Relaxed structures: P42/nmc ZrO2(100) on Pa-3 MgSe2(110)

3 cells of ZrO2(100) on 1 of MgSe2(110), with [011] along [001]; the film is strained by +3.4% and +1.1% in the plane and −1.8% along its normal. The learned potential PET-MAD placed the film on the substrate, for up to three pairs of terminations. DFT then relaxed up to 6 Å on each side of the interface, with the rest of the substrate held and the rest of the film rigid, and the same atoms of each slab alone.

The interface (16 Mg, 66 O, 32 Se and 33 Zr atoms), relaxed in r2SCAN+rVV10:
147
Lattice="6.4411 0 0 0 9.1091 0 0 0 50.4" pbc="T T F"
Se 5.458 2.262 6.637
Se 5.722 5.902 7.575
Se 0.795 7.771 7.64
Mg 3.246 2.304 7.981
Mg 3.304 6.923 8.058
Se 0.571 2.331 8.462
Se 3.967 0.098 9.048
Mg 6.397 4.597 9.846
Mg 0.112 9.101 9.891
Se 2.466 5.49 10.015
Se 3.917 3.616 10.088
Se 2.553 9.108 10.988
Se 5.768 6.844 11.253
Se 5.755 1.307 12.246
Mg 3.22 2.277 12.246
Se 0.686 3.248 12.246
Mg 3.22 6.832 12.246
Se 0.686 6.832 13.216
Se 3.907 4.554 13.553
Mg 0 0 14.523
Se 2.534 0.97 14.523
Mg 0 4.554 14.523
Se 3.907 8.139 14.523
Se 2.534 4.554 15.493
Se 5.755 2.277 15.83
Mg 3.22 2.277 16.8
Se 5.755 5.862 16.8
Mg 3.22 6.832 16.8
Se 0.686 7.802 16.8
Se 0.686 2.277 17.77
Se 3.907 0 18.107
Mg 6.436 4.588 19.047
Se 3.92 3.6 19.059
Se 2.543 5.538 19.077
Mg 0 9.081 19.087
Se 2.539 0.012 20.053
Se 5.752 6.819 20.51
Se 0.752 3.221 21.178
Se 5.806 1.302 21.316
Mg 3.296 2.295 21.352
Mg 3.131 6.847 21.366
Se 0.656 6.83 22.487
Se 3.943 4.641 22.642
Mg 0.031 4.322 23.435
Se 4.004 8.236 23.57
Se 2.579 1.029 23.662
Mg 6.352 0.642 23.879
O 6.111 2.607 24.309
Se 2.488 4.198 24.442
O 5.946 0.438 25.916
O 1.782 8.026 26.091
Zr 5.721 2.716 26.189
O 6.391 4.817 26.157
Zr 1.812 5.994 26.327
Zr 3.742 8.84 26.267
O 3.861 1.856 26.374
O 3.857 6.558 26.456
Zr 0.531 8.925 27.602
O 0.631 2.185 27.672
Zr 5.137 5.729 27.781
O 2.377 4.802 27.854
O 0.521 6.753 27.928
O 4.877 8.367 27.922
O 2.548 0.45 28.008
Zr 2.899 2.608 28.03
O 4.755 3.672 27.96
O 0.062 0.381 29.593
O 4.167 1.751 29.594
Zr 6.141 2.66 29.646
O 4.194 6.274 29.559
O 1.935 3.18 29.739
O 6.364 4.768 29.673
Zr 1.771 5.7 29.682
Zr 3.839 8.694 29.681
O 2.094 7.712 29.858
O 2.635 0.552 31.406
O 0.503 2.066 31.405
Zr 2.909 2.634 31.405
O 4.782 3.589 31.406
O 2.65 5.103 31.405
Zr 5.056 5.671 31.405
O 0.488 6.625 31.406
O 4.797 8.139 31.405
Zr 0.762 8.707 31.405
O 6.35 0.198 33.172
O 4.214 1.708 33.172
Zr 6.088 2.66 33.172
O 2.056 3.234 33.172
O 6.361 4.744 33.172
Zr 1.794 5.696 33.172
O 4.203 6.271 33.172
O 2.067 7.78 33.172
Zr 3.941 8.733 33.172
O 2.635 0.552 34.939
O 0.503 2.066 34.938
Zr 2.909 2.634 34.938
O 4.782 3.589 34.939
O 2.65 5.103 34.938
Zr 5.056 5.671 34.938
O 0.488 6.625 34.939
O 4.797 8.139 34.938
Zr 0.762 8.707 34.938
O 6.35 0.198 36.705
O 4.214 1.708 36.705
Zr 6.088 2.66 36.705
O 2.056 3.234 36.705
O 6.361 4.744 36.705
Zr 1.794 5.696 36.705
O 4.203 6.271 36.705
O 2.067 7.78 36.705
Zr 3.941 8.733 36.705
O 2.635 0.552 38.472
O 0.503 2.066 38.471
Zr 2.909 2.634 38.471
O 4.782 3.589 38.472
O 2.65 5.103 38.471
Zr 5.056 5.671 38.471
O 0.488 6.625 38.472
O 4.797 8.139 38.471
Zr 0.762 8.707 38.471
O 4.241 1.687 40.099
Zr 6.031 2.691 40.121
O 6.388 4.723 40.099
Zr 1.737 5.727 40.121
O 2.094 7.759 40.099
Zr 3.884 8.764 40.121
O 6.379 0.204 40.275
O 2.085 3.24 40.275
O 4.232 6.277 40.275
O 2.44 0.69 42.046
O 0.345 2.185 42.015
O 4.587 3.726 42.046
O 2.492 5.221 42.015
O 0.293 6.762 42.046
O 4.639 8.258 42.015
Zr 2.547 2.895 42.305
Zr 4.694 5.931 42.305
Zr 0.4 8.967 42.305
Zr 5.714 2.925 43.527
Zr 1.419 5.961 43.527
Zr 3.567 8.998 43.527
O 5.752 0.643 43.809
O 3.748 2.043 43.843
O 1.458 3.68 43.809
O 5.895 5.079 43.843
O 3.605 6.716 43.809
O 1.601 8.116 43.843

The strained slab of P42/nmc ZrO2(100) alone (66 O and 33 Zr atoms), relaxed in r2SCAN+rVV10:
99
Lattice="6.4411 0 0 0 9.1091 0 0 0 32" pbc="T T F"
O 5.72 0.616 7.149
O 3.72 2.025 7.114
O 1.426 3.652 7.149
O 5.868 5.061 7.114
O 3.573 6.689 7.149
O 1.573 8.098 7.114
Zr 5.702 2.901 7.422
Zr 1.408 5.937 7.422
Zr 3.555 8.974 7.422
Zr 2.53 2.868 8.647
Zr 4.677 5.904 8.647
Zr 0.383 8.941 8.647
O 2.439 0.652 8.916
O 0.34 2.142 8.922
O 4.587 3.689 8.916
O 2.487 5.178 8.922
O 0.292 6.725 8.916
O 4.634 8.214 8.922
O 6.345 0.181 10.666
O 2.051 3.217 10.666
O 4.198 6.254 10.666
O 4.213 1.669 10.838
Zr 6.005 2.673 10.811
O 6.361 4.705 10.838
Zr 1.711 5.709 10.811
O 2.066 7.741 10.838
Zr 3.858 8.745 10.811
O 2.61 0.529 12.467
O 0.478 2.043 12.466
Zr 2.884 2.611 12.466
O 4.757 3.566 12.467
O 2.625 5.08 12.466
Zr 5.031 5.648 12.466
O 0.463 6.602 12.467
O 4.772 8.116 12.466
Zr 0.737 8.684 12.466
O 6.325 0.175 14.233
O 4.189 1.685 14.234
Zr 6.063 2.637 14.233
O 2.031 3.212 14.233
O 6.336 4.721 14.234
Zr 1.769 5.674 14.233
O 4.178 6.248 14.233
O 2.042 7.758 14.234
Zr 3.916 8.71 14.233
O 2.61 0.529 16
O 0.478 2.043 15.999
Zr 2.884 2.611 15.999
O 4.757 3.566 16
O 2.625 5.08 15.999
Zr 5.031 5.648 15.999
O 0.463 6.602 16
O 4.772 8.116 15.999
Zr 0.737 8.684 15.999
O 6.325 0.175 17.766
O 4.189 1.685 17.766
Zr 6.063 2.637 17.766
O 2.031 3.212 17.766
O 6.336 4.721 17.766
Zr 1.769 5.674 17.766
O 4.178 6.248 17.766
O 2.042 7.758 17.766
Zr 3.916 8.71 17.766
O 2.61 0.529 19.533
O 0.478 2.043 19.532
Zr 2.884 2.611 19.532
O 4.757 3.566 19.533
O 2.625 5.08 19.532
Zr 5.031 5.648 19.532
O 0.463 6.602 19.533
O 4.772 8.116 19.532
Zr 0.737 8.684 19.532
O 4.216 1.664 21.16
Zr 6.006 2.668 21.183
O 6.363 4.7 21.16
Zr 1.712 5.704 21.183
O 2.069 7.736 21.16
Zr 3.859 8.741 21.183
O 6.354 0.181 21.336
O 2.06 3.217 21.336
O 4.207 6.254 21.336
O 2.415 0.667 23.107
O 0.32 2.162 23.076
O 4.562 3.703 23.107
O 2.467 5.198 23.076
O 0.268 6.739 23.107
O 4.614 8.235 23.076
Zr 2.523 2.872 23.366
Zr 4.67 5.908 23.366
Zr 0.376 8.944 23.366
Zr 5.689 2.902 24.588
Zr 1.395 5.938 24.588
Zr 3.542 8.975 24.588
O 5.727 0.62 24.87
O 3.724 2.02 24.904
O 1.433 3.657 24.87
O 5.871 5.056 24.904
O 3.58 6.693 24.87
O 1.577 8.093 24.904
